Relaxed structures from a DFT study of these cases:
- the P-P pair (P on Cu's site) in Cu (Fm-3m); 108-site supercell
- P on Cu's site in Cu (Fm-3m); 108-site supercell

They can include metastable forms, forms that only their symmetry keeps from distorting, and reference structures, such as a clean host or a free molecule. Many lattices were held, and may come from another functional. Learned potentials proposed many of the starting structures, and made any amorphous part.

A supercell with P in place of Cu and P in place of Cu (106 Cu and 2 P atoms), relaxed in r2SCAN:
108
Lattice="0 0 10.7158 10.7158 0 0 0 10.7158 0" pbc="T T T"
Cu 3.533 0.016 0
P 6.938 0.206 0
Cu 1.786 1.798 0
Cu 5.299 1.845 0
Cu 8.918 1.812 0
Cu 0.012 3.572 0
Cu 3.558 3.586 0
Cu 7.128 3.611 0
Cu 1.8 5.344 0
Cu 8.946 5.319 0
Cu 5.346 5.358 0
Cu 0.059 7.085 0
Cu 3.572 7.132 0
Cu 7.155 7.118 0
P 9.136 8.724 0
Cu 1.825 8.914 0
Cu 5.332 8.941 0
Cu 0.026 10.704 0
Cu 7.155 8.941 1.737
Cu 8.919 10.705 1.737
Cu 1.789 0.001 1.8
Cu 5.338 0.012 1.802
Cu 3.556 1.802 1.808
Cu 7.132 1.806 1.802
Cu 10.71 1.78 1.785
Cu 1.786 3.572 1.805
Cu 5.342 3.588 1.808
Cu 8.931 3.575 1.8
Cu 0.016 5.342 1.808
Cu 3.572 5.358 1.805
Cu 7.143 5.355 1.8
Cu 1.802 7.128 1.808
Cu 5.364 7.15 1.785
Cu 8.942 7.124 1.802
Cu 0.02 8.918 1.802
Cu 3.569 8.929 1.8
Cu 3.57 0.004 3.583
Cu 1.776 1.784 3.584
Cu 5.351 1.793 3.585
Cu 8.926 1.778 3.562
Cu 3.567 3.577 3.592
Cu 7.14 3.574 3.583
Cu 10.714 3.562 3.584
Cu 1.791 5.353 3.592
Cu 5.36 5.368 3.584
Cu 8.933 5.356 3.583
Cu 0.007 7.137 3.585
Cu 3.582 7.146 3.584
Cu 7.148 7.152 3.562
Cu 1.788 8.926 3.583
Cu 5.366 8.934 3.562
Cu 8.924 8.936 3.586
Cu 7.15 10.71 3.586
Cu 10.708 10.712 3.562
Cu 5.355 0.002 5.358
Cu 8.936 0.006 5.358
Cu 3.563 1.788 5.358
Cu 7.142 1.789 5.358
Cu 10.707 1.777 5.358
Cu 1.781 3.567 5.358
Cu 5.356 3.58 5.358
Cu 8.928 3.564 5.358
Cu 0.002 5.349 5.358
Cu 3.576 5.362 5.358
Cu 7.145 5.366 5.358
Cu 1.794 7.142 5.358
Cu 8.932 7.14 5.358
Cu 5.367 7.152 5.358
Cu 0.003 8.928 5.358
Cu 3.58 8.931 5.358
Cu 7.138 8.924 5.358
Cu 1.778 10.714 5.358
Cu 3.57 0.004 7.133
Cu 1.776 1.784 7.132
Cu 5.351 1.793 7.131
Cu 3.567 3.577 7.124
Cu 7.14 3.574 7.133
Cu 10.714 3.562 7.132
Cu 1.791 5.353 7.124
Cu 5.36 5.368 7.132
Cu 8.933 5.356 7.133
Cu 0.007 7.137 7.131
Cu 3.582 7.146 7.132
Cu 1.788 8.926 7.133
Cu 8.924 8.936 7.13
Cu 7.15 10.71 7.13
Cu 8.926 1.778 7.154
Cu 7.148 7.152 7.154
Cu 5.366 8.934 7.154
Cu 10.708 10.712 7.154
Cu 1.789 0.001 8.916
Cu 5.338 0.012 8.914
Cu 3.556 1.802 8.908
Cu 7.132 1.806 8.914
Cu 10.71 1.78 8.931
Cu 1.786 3.572 8.911
Cu 5.342 3.588 8.908
Cu 8.931 3.575 8.916
Cu 0.016 5.342 8.908
Cu 3.572 5.358 8.911
Cu 7.143 5.355 8.916
Cu 1.802 7.128 8.908
Cu 5.364 7.15 8.931
Cu 8.942 7.124 8.914
Cu 0.02 8.918 8.914
Cu 3.569 8.929 8.916
Cu 7.155 8.941 8.979
Cu 8.919 10.705 8.979

A supercell with P in place of Cu and P in place of Cu (106 Cu and 2 P atoms), relaxed in r2SCAN:
108
Lattice="0 0 10.7158 10.7158 0 0 0 10.7158 0" pbc="T T T"
Cu 0 0 0
P 3.504 0 0
P 7.212 0 0
Cu 1.778 1.797 0
Cu 5.358 1.797 0
Cu 8.938 1.797 0
Cu 0 3.57 0
Cu 3.569 3.604 0
Cu 7.147 3.604 0
Cu 1.773 5.358 0
Cu 5.358 5.358 0
Cu 8.943 5.358 0
Cu 0 7.146 0
Cu 3.569 7.112 0
Cu 7.147 7.112 0
Cu 1.778 8.919 0
Cu 5.358 8.919 0
Cu 8.938 8.919 0
Cu 1.778 0 1.797
Cu 5.358 0 1.797
Cu 8.938 0 1.797
Cu 0 1.795 1.795
Cu 3.576 1.786 1.786
Cu 7.14 1.786 1.786
Cu 1.786 3.575 1.792
Cu 5.358 3.573 1.79
Cu 8.93 3.575 1.792
Cu 0 5.358 1.793
Cu 3.567 5.358 1.802
Cu 7.149 5.358 1.802
Cu 1.786 7.141 1.792
Cu 5.358 7.142 1.79
Cu 8.93 7.141 1.792
Cu 0 8.921 1.795
Cu 3.576 8.93 1.786
Cu 7.14 8.93 1.786
Cu 0 0 3.57
Cu 3.569 0 3.604
Cu 7.147 0 3.604
Cu 1.786 1.792 3.575
Cu 5.358 1.79 3.573
Cu 8.93 1.792 3.575
Cu 0 3.578 3.578
Cu 3.57 3.574 3.574
Cu 7.146 3.574 3.574
Cu 1.783 5.358 3.579
Cu 5.358 5.358 3.578
Cu 8.933 5.358 3.579
Cu 0 7.138 3.578
Cu 3.57 7.141 3.574
Cu 7.146 7.141 3.574
Cu 1.786 8.924 3.575
Cu 5.358 8.926 3.573
Cu 8.93 8.924 3.575
Cu 1.773 0 5.358
Cu 5.358 0 5.358
Cu 8.943 0 5.358
Cu 0 1.793 5.358
Cu 3.567 1.802 5.358
Cu 7.149 1.802 5.358
Cu 1.783 3.579 5.358
Cu 5.358 3.578 5.358
Cu 8.933 3.579 5.358
Cu 0 5.358 5.358
Cu 3.569 5.358 5.358
Cu 7.147 5.358 5.358
Cu 1.783 7.137 5.358
Cu 5.358 7.138 5.358
Cu 8.933 7.137 5.358
Cu 0 8.923 5.358
Cu 3.567 8.914 5.358
Cu 7.149 8.914 5.358
Cu 0 0 7.146
Cu 3.569 0 7.112
Cu 7.147 0 7.112
Cu 1.786 1.792 7.141
Cu 5.358 1.79 7.142
Cu 8.93 1.792 7.141
Cu 0 3.578 7.138
Cu 3.57 3.574 7.141
Cu 7.146 3.574 7.141
Cu 1.783 5.358 7.137
Cu 5.358 5.358 7.138
Cu 8.933 5.358 7.137
Cu 0 7.138 7.138
Cu 3.57 7.141 7.141
Cu 7.146 7.141 7.141
Cu 1.786 8.924 7.141
Cu 5.358 8.926 7.142
Cu 8.93 8.924 7.141
Cu 1.778 0 8.919
Cu 5.358 0 8.919
Cu 8.938 0 8.919
Cu 0 1.795 8.921
Cu 3.576 1.786 8.93
Cu 7.14 1.786 8.93
Cu 1.786 3.575 8.924
Cu 5.358 3.573 8.926
Cu 8.93 3.575 8.924
Cu 0 5.358 8.923
Cu 3.567 5.358 8.914
Cu 7.149 5.358 8.914
Cu 1.786 7.141 8.924
Cu 5.358 7.142 8.926
Cu 8.93 7.141 8.924
Cu 0 8.921 8.921
Cu 3.576 8.93 8.93
Cu 7.14 8.93 8.93

A supercell with P in place of Cu and P in place of Cu (106 Cu and 2 P atoms), relaxed in r2SCAN:
108
Lattice="0 0 10.7158 10.7158 0 0 0 10.7158 0" pbc="T T T"
Cu 1.791 1.798 0.004
Cu 5.359 1.789 0.003
Cu 8.926 1.782 0.036
Cu 0.005 3.577 0.001
Cu 3.575 3.577 0.004
Cu 7.142 3.602 0.004
Cu 1.792 5.363 0.003
Cu 5.347 5.363 0.002
Cu 8.942 5.363 0.004
Cu 0.005 7.147 0.004
Cu 3.578 7.149 0
Cu 7.143 7.119 0.001
Cu 1.792 8.919 0.002
Cu 8.933 8.931 0.003
Cu 0.03 10.714 0.004
Cu 3.548 10.715 0.001
P 7.127 10.699 0.013
Cu 0.013 1.79 1.789
Cu 3.574 1.789 1.789
Cu 7.132 1.788 1.794
Cu 1.791 3.58 1.788
Cu 5.352 3.578 1.789
Cu 8.934 3.584 1.789
Cu 0.008 5.363 1.788
Cu 3.57 5.366 1.787
Cu 7.14 5.367 1.796
Cu 1.794 7.142 1.787
Cu 5.353 7.148 1.785
Cu 8.933 7.146 1.789
Cu 0.006 8.924 1.789
Cu 3.576 8.925 1.785
Cu 7.143 8.923 1.794
Cu 1.795 10.712 1.796
Cu 5.351 10.714 1.794
Cu 8.932 10.704 1.794
Cu 8.933 1.789 3.539
Cu 1.787 1.791 3.573
Cu 5.353 1.791 3.575
Cu 0.007 3.579 3.575
Cu 3.567 3.581 3.572
Cu 7.138 3.577 3.569
Cu 1.789 5.361 3.572
Cu 5.349 5.363 3.572
Cu 8.935 5.359 3.573
Cu 0.009 7.139 3.572
Cu 3.569 7.141 3.572
Cu 7.139 7.143 3.571
Cu 1.791 8.921 3.572
Cu 5.351 8.922 3.569
Cu 8.935 8.925 3.575
Cu 0.005 10.71 3.569
Cu 3.571 10.711 3.571
Cu 7.14 10.712 3.605
Cu 0.007 1.787 5.35
Cu 3.563 1.79 5.348
Cu 7.142 1.798 5.35
Cu 8.931 3.579 5.35
Cu 8.934 7.135 5.348
Cu 8.942 10.714 5.35
Cu 1.782 3.577 5.359
Cu 5.352 3.578 5.354
Cu 0.005 5.353 5.359
Cu 3.564 5.36 5.357
Cu 7.141 5.356 5.355
Cu 1.788 7.136 5.357
Cu 5.35 7.138 5.355
Cu 0.006 8.924 5.354
Cu 3.567 8.922 5.355
Cu 7.14 8.917 5.355
Cu 1.784 10.713 5.355
Cu 5.345 10.712 5.355
Cu 7.148 0.004 7.108
Cu 1.81 1.787 7.143
Cu 5.328 1.787 7.14
P 8.947 1.803 7.13
Cu 3.566 3.583 7.142
Cu 7.141 3.571 7.141
Cu 10.712 3.568 7.146
Cu 1.78 5.352 7.144
Cu 5.353 5.355 7.14
Cu 8.931 5.382 7.143
Cu 0.011 7.138 7.142
Cu 3.566 7.138 7.141
Cu 7.132 7.139 7.14
Cu 1.783 8.925 7.14
Cu 5.353 8.925 7.143
Cu 8.931 8.9 7.14
Cu -0.001 10.713 7.141
Cu 3.567 10.704 7.14
Cu 5.358 0 8.919
Cu 0 1.786 8.941
Cu 3.572 1.788 8.937
Cu 7.142 1.788 8.93
Cu 1.786 3.576 8.93
Cu 5.357 3.573 8.93
Cu 8.93 3.572 8.941
Cu 0.004 5.358 8.93
Cu 3.57 5.36 8.93
Cu 7.142 5.358 8.922
Cu 1.788 7.142 8.93
Cu 5.354 7.144 8.93
Cu 8.931 7.144 8.937
Cu 0.001 8.929 8.93
Cu 3.572 8.926 8.93
Cu 7.144 8.93 8.919
Cu 1.786 10.714 8.922
Cu 8.932 10.714 8.93
Cu 5.362 8.934 10.713
